Relaxed surfaces of LuOH (F-43m)

Miller indices refer to the conventional cell with roughly a = 5.2 Å. A slab's termination, or an adsorbate's site, needn't be the most stable one. Unless it was free, the lattice is the bulk crystal's, which may come from another functional.

A (111) slab (5 H, 5 Lu and 5 O atoms), relaxed in r2SCAN with the first 5 atoms held:
15
Lattice="3.6364 0 0 -1.8182 3.1492 0 0 0 28.601" pbc="T T F"
H 1.818 1.05 12.074
O 0 2.099 13.558
Lu 1.818 1.05 14.301
H 0 0 15.043
O 1.818 1.05 16.527
O 1.818 1.05 7.662
Lu 0 0 8.252
H 0 2.099 9.119
O 0 0 10.572
Lu 0 2.099 11.182
Lu 0 0 17.143
H 0 2.099 18.036
O 0 0 19.485
Lu 0 2.099 20.102
H 1.818 1.05 21.165

A (110) slab (9 H, 9 Lu and 9 O atoms), relaxed in r2SCAN:
27
Lattice="3.6364 0 0 0 5.1427 0 0 0 29.7856" pbc="T T F"
H 1.818 3.83 7.361
Lu 0 0.043 7.787
O 1.818 1.158 7.752
Lu 1.818 2.561 9.365
O 0 3.856 9.443
H 0 1.281 9.459
O 1.818 1.312 11.243
Lu 0 0.013 11.282
H 1.818 3.886 11.261
H 0 1.293 13.071
Lu 1.818 2.587 13.064
O 0 3.866 13.081
Lu 0 0.015 14.893
O 1.818 1.305 14.893
H 1.818 3.877 14.893
H 0 1.293 16.715
Lu 1.818 2.587 16.722
O 0 3.866 16.705
Lu 0 0.013 18.503
O 1.818 1.312 18.543
H 1.818 3.886 18.524
H 0 1.281 20.327
O 0 3.856 20.343
Lu 1.818 2.561 20.42
Lu 0 0.043 21.998
O 1.818 1.158 22.033
H 1.818 3.83 22.425

A (331) slab (10 H, 10 Lu and 10 O atoms), relaxed in r2SCAN with the first 12 atoms held:
30
Lattice="3.6364 0 0 1.8182 7.9254 0 0 0 26.4482" pbc="T T F"
O 1.818 2.086 11.159
Lu 3.636 0.834 11.454
H 3.636 7.508 11.749
O 3.636 5.005 12.339
Lu 1.818 3.754 12.634
H 3.636 2.503 12.929
O 0 0 13.519
Lu 3.636 6.674 13.814
H 1.818 5.423 14.109
O 1.818 2.92 14.699
Lu 3.636 1.668 14.994
H 1.818 0.417 15.289
O 1.818 1.279 7.721
H 3.636 6.67 7.984
Lu 3.636 0.166 8.056
O 3.636 4.053 8.922
Lu 1.818 2.933 9.111
H 3.636 1.613 9.464
O 1.818 7.105 9.97
Lu 3.636 5.781 10.145
H 1.818 4.628 10.616
O 3.636 5.825 15.965
Lu 1.818 4.568 16.225
H 3.636 3.306 16.484
O 3.636 0.826 17.033
Lu 3.636 7.512 17.284
H 1.818 6.352 17.904
O 1.818 3.524 18.173
Lu 3.636 2.459 18.374
H 1.818 1.031 19.085

A (211) slab (20 H, 20 Lu and 20 O atoms), relaxed in r2SCAN with the first 18 atoms held:
60
Lattice="7.2728 0 0 3.6364 8.9074 0 0 0 25.7374" pbc="T T F"
H 3.636 0.742 11.819
H 7.273 0.742 11.819
Lu 3.636 2.969 11.819
Lu 7.273 2.969 11.819
O 3.636 5.196 11.819
O 7.273 5.196 11.819
H 1.818 3.711 12.869
H 5.455 3.711 12.869
Lu 5.455 5.938 12.869
Lu 9.091 5.938 12.869
O 5.455 8.165 12.869
O 9.091 8.165 12.869
Lu 0 0 13.918
Lu 3.636 0 13.918
O 3.636 2.227 13.918
O 7.273 2.227 13.918
H 3.636 6.681 13.918
H 7.273 6.681 13.918
H 3.636 7.038 7.393
O 7.273 2.297 7.58
Lu 7.273 0.161 7.82
H 3.636 2.866 8.013
H 1.839 0.742 8.505
H 5.434 0.742 8.505
Lu 1.686 2.99 8.672
Lu 5.587 2.99 8.672
O 5.419 5.07 8.922
O 9.127 5.07 8.922
Lu 3.636 6.064 9.592
O 3.636 8.279 9.721
H 7.273 3.62 9.761
Lu 7.273 5.907 9.776
O 7.273 8.041 9.88
O 1.891 2.277 10.697
O 5.382 2.277 10.697
Lu 5.533 8.88 10.75
Lu 9.012 8.88 10.75
H 5.381 6.725 10.806
H 9.165 6.725 10.806
H 1.803 0.668 14.965
H 5.47 0.668 14.965
Lu 1.786 3 15.027
Lu 5.487 3 15.027
O 5.433 5.221 15.003
O 9.112 5.221 15.003
Lu 7.273 5.928 15.926
O 7.273 8.167 15.924
H 3.636 3.65 15.977
H 7.273 3.803 16.086
O 3.636 8.217 16.214
Lu 3.636 5.885 16.286
Lu 5.55 8.891 16.917
Lu 8.996 8.891 16.917
O 1.925 2.073 16.999
O 5.348 2.073 16.999
H 5.637 6.705 17.264
H 8.909 6.705 17.264
Lu 3.636 2.884 17.893
O 3.636 4.877 18.052
H 3.636 0.453 18.375
